Relaxed point defects in Y2AuGe (Amm2)

Each is one defect in a periodic cell, named by the atoms that it adds and removes. Nearby atoms may have rearranged, and its site needn't be the most stable one. Unless it was free, the lattice is the bulk crystal's, which may come from another functional.

One Y vacancy (Au12Ge12Y23), relaxed in r2SCAN:
47
Lattice="0 0 10.872 8.5445 6.1348 -5.436 -17.089 0 -21.744" pbc="T T T"
Y -8.489 4.142 -21.727
Y -17.041 0 -21.582
Au -12.812 2.083 -19.274
Y -10.689 4.071 -18.715
Y -6.408 4.081 -18.667
Y -12.873 1.993 -16.291
Y -8.554 2.049 -16.289
Ge -6.408 4.019 -15.684
Ge -10.724 4.094 -15.729
Ge -14.953 0 -15.529
Au -12.8 0 -13.768
Au -8.55 4.052 -13.838
Au -4.267 4.052 -13.838
Y -6.408 2.044 -13.299
Y -10.672 2.064 -13.279
Y -4.328 4.142 -10.855
Y -0.009 4.086 -10.853
Y -12.865 0 -10.71
Ge -10.637 2.04 -10.293
Ge -6.408 2.047 -10.262
Au -8.541 2.055 -8.447
Au -4.276 2.055 -8.447
Y -10.65 0 -7.851
Y -6.408 0 -7.861
Y 2.136 4.091 -7.863
Y -2.128 4.071 -7.843
Y -4.263 2.049 -5.417
Ge -6.408 0 -4.86
Ge -2.093 4.094 -4.857
Ge -10.698 0 -4.822
Ge 2.136 4.088 -4.826
Au -8.537 0 -3.015
Au -4.28 0 -3.015
Au 0.004 4.08 -3.011
Au 4.269 4.08 -3.011
Y -2.145 2.064 -2.407
Y 2.136 2.053 -2.359
Y -8.545 0 -0.011
Y -4.271 0 -0.011
Y 4.281 4.086 0.019
Ge -2.179 2.04 0.579
Ge 2.136 2.116 0.624
Au -0.005 2.083 2.47
Y -2.166 0 3.021
Y 0.056 1.993 5.453
Ge -2.119 0 6.05
Au -0.017 0 7.976

One Au vacancy (Au11Ge12Y24), relaxed in r2SCAN:
47
Lattice="0 0 10.872 8.5445 6.1348 -5.436 -17.089 0 -21.744" pbc="T T T"
Y -8.544 4.144 -21.695
Au -12.805 2.058 -19.324
Y -10.701 4.094 -18.751
Y -6.388 4.094 -18.751
Y -14.917 0 -18.711
Y -12.812 2.031 -16.312
Y -8.544 2.08 -16.326
Ge -14.937 0 -15.701
Ge -10.691 4.097 -15.719
Ge -6.398 4.097 -15.719
Au -12.817 0 -13.872
Au -4.261 4.076 -13.888
Au -8.544 4.104 -13.844
Y -10.669 2.049 -13.305
Y -6.42 2.049 -13.305
Y -12.809 0 -10.868
Y -8.544 0 -10.859
Y -4.268 4.104 -10.876
Ge -10.671 2.056 -10.282
Ge -6.418 2.056 -10.282
Au -4.284 2.058 -8.452
Au -8.544 2.09 -8.446
Y -10.665 0 -7.875
Y -6.424 0 -7.875
Y -2.124 4.086 -7.869
Y 2.124 4.086 -7.869
Y -4.277 2.031 -5.44
Ge -10.666 0 -4.841
Ge -6.423 0 -4.841
Ge -2.127 4.079 -4.846
Ge 2.127 4.079 -4.846
Au -8.544 0 -3.016
Au -4.272 0 -3
Au 0 4.045 -3.01
Au 4.261 4.076 -3.016
Y -2.156 2.041 -2.443
Y 2.156 2.041 -2.443
Y -4.28 0 0.004
Y 0 4.055 -0.017
Y 4.268 4.104 -0.004
Y 0 0 0.145
Ge -2.147 2.038 0.589
Ge 2.147 2.038 0.589
Au 0 2.031 2.464
Y -2.172 0 3.033
Y 0 1.991 5.485
Ge -2.152 0 6.043

One Ge vacancy (Au12Ge11Y24), relaxed in r2SCAN:
47
Lattice="0 0 10.872 8.5445 6.1348 -5.436 -17.089 0 -21.744" pbc="T T T"
Y -8.622 4.065 -21.727
Au -12.817 2.03 -19.289
Y -14.953 0 -18.824
Y -10.688 4.078 -18.744
Y -6.408 4.099 -18.72
Y -12.739 2.07 -16.291
Y -8.534 2.058 -16.297
Ge -10.671 4.106 -15.719
Ge -6.408 4.096 -15.712
Au -17.059 0 -13.937
Au -12.847 0 -13.937
Au -8.544 4.104 -13.853
Au -4.273 4.104 -13.853
Y -10.673 2.057 -13.308
Y -6.408 2.057 -13.288
Y -17.084 0 -10.891
Y -12.822 0 -10.891
Y -8.547 0 -10.869
Y -4.195 4.065 -10.855
Ge -10.69 2.028 -10.283
Ge -6.408 2.115 -10.282
Au -8.538 2.048 -8.428
Au -4.279 2.048 -8.428
Y -10.665 0 -7.873
Y -6.408 0 -7.851
Y -2.128 4.078 -7.872
Y 2.136 4.077 -7.852
Y -4.282 2.058 -5.425
Y -0.078 2.07 -5.419
Ge -10.669 0 -4.844
Ge -6.408 0 -4.825
Ge 2.136 4.02 -4.846
Ge -2.146 4.106 -4.847
Au -8.548 0 -2.992
Au -4.269 0 -2.992
Au 0.007 4.087 -2.992
Au 4.266 4.087 -2.992
Y 2.136 2.036 -2.412
Y -2.144 2.057 -2.436
Y -4.27 0 0.003
Y 0.01 4.076 0.011
Y 4.262 4.076 0.011
Ge -2.127 2.028 0.589
Ge 2.136 2.039 0.596
Au 0.001 2.03 2.455
Y -2.152 0 2.999
Ge -2.148 0 6.028
